Relaxed structures: F-43m ZrCoBi(110) on F-43m TaRuSb(110)

1 cell of ZrCoBi(110) on 1 of TaRuSb(110), with [1-10] along [1-10]; the film is strained by −0.4% and −0.4% in the plane and +0.5% along its normal. The learned potential PET-MAD placed the film on the substrate, for up to three pairs of terminations. DFT then relaxed up to 6 Å on each side of the interface, with the rest of the substrate held and the rest of the film rigid, and the same atoms of each slab alone.

The interface (11 Bi, 11 Co, 11 Ru, 11 Sb, 11 Ta and 11 Zr atoms), relaxed in r2SCAN+rVV10:
66
Lattice="4.342 0 0 0 6.1405 0 0 0 60.48" pbc="T T F"
Sb 0.003 2.966 7.205
Ru 2.176 4.646 7.517
Ta 0.002 6.138 7.517
Ta 2.173 3.086 9.488
Sb 2.171 0.018 9.612
Ru 0 1.496 9.557
Sb 0 3.068 11.7
Ru 2.171 4.607 11.734
Ta 0.002 6.13 11.746
Sb 2.171 0 13.885
Ru 0 1.535 13.885
Ta 2.171 3.07 13.885
Ta 0 0 16.056
Sb 0 3.07 16.056
Ru 2.171 4.605 16.056
Sb 2.171 0 18.227
Ru 0 1.535 18.227
Ta 2.171 3.07 18.227
Ta 0 0 20.398
Sb 0 3.07 20.398
Ru 2.171 4.605 20.398
Sb 2.171 0 22.569
Ru 0 1.535 22.569
Ta 2.171 3.07 22.569
Sb 0 3.062 24.741
Ru 2.171 4.597 24.729
Ta 0 6.135 24.734
Ru 4.341 1.517 26.912
Ta 2.171 3.06 26.907
Sb 2.171 6.137 26.888
Ru 2.17 4.589 29.009
Sb 4.341 3.021 29.102
Ta 4.341 6.133 29.077
Co 4.341 1.455 31.166
Zr 2.17 2.987 31.253
Bi 2.17 6.089 31.285
Bi 4.341 2.973 33.422
Co 2.17 4.521 33.45
Zr 4.341 6.048 33.452
Co 4.341 1.443 35.613
Zr 2.17 2.979 35.617
Bi 2.17 6.047 35.629
Bi 0 2.971 37.806
Co 2.171 4.51 37.806
Zr 4.34 6.044 37.807
Co 0 1.44 39.997
Zr 2.169 2.974 39.998
Bi 2.171 6.042 39.997
Bi 0 2.971 42.188
Co 2.171 4.51 42.188
Zr 4.34 6.044 42.189
Co 0 1.44 44.379
Zr 2.169 2.974 44.38
Bi 2.171 6.042 44.379
Bi 0 2.971 46.57
Co 2.171 4.51 46.57
Zr 4.34 6.044 46.571
Co 4.341 1.437 48.724
Zr 2.169 2.957 48.724
Bi 2.17 6.024 48.774
Bi 4.339 2.996 50.861
Co 2.168 4.472 50.96
Zr 4.339 6.06 51.012
Co 4.337 1.428 52.914
Zr 2.166 2.943 52.98
Bi 2.166 5.991 53.349

The strained slab of F-43m ZrCoBi(110) alone (11 Bi, 11 Co and 11 Zr atoms), relaxed in r2SCAN+rVV10:
33
Lattice="4.342 0 0 0 6.1405 0 0 0 35.84" pbc="T T F"
Bi 2.17 5.859 6.725
Zr 2.17 2.82 7.134
Co 4.341 1.369 7.18
Co 2.17 4.416 9.126
Zr 4.341 6.045 9.087
Bi 4.341 2.974 9.236
Bi 2.17 5.979 11.322
Co 4.341 1.397 11.369
Zr 2.17 2.907 11.373
Bi 0 2.925 13.537
Co 2.171 4.465 13.537
Zr 4.34 5.998 13.538
Co 0 1.394 15.728
Zr 2.169 2.928 15.729
Bi 2.171 5.996 15.728
Bi 0 2.925 17.919
Co 2.171 4.465 17.919
Zr 4.34 5.998 17.92
Co 0 1.394 20.111
Zr 2.169 2.928 20.112
Bi 2.171 5.996 20.111
Bi 0 2.925 22.302
Co 2.171 4.465 22.302
Zr 4.34 5.998 22.303
Co 4.341 1.391 24.456
Zr 2.169 2.911 24.456
Bi 2.17 5.978 24.505
Bi 4.339 2.95 26.593
Co 2.168 4.426 26.691
Zr 4.339 6.015 26.744
Co 4.337 1.382 28.645
Zr 2.166 2.897 28.711
Bi 2.166 5.945 29.08
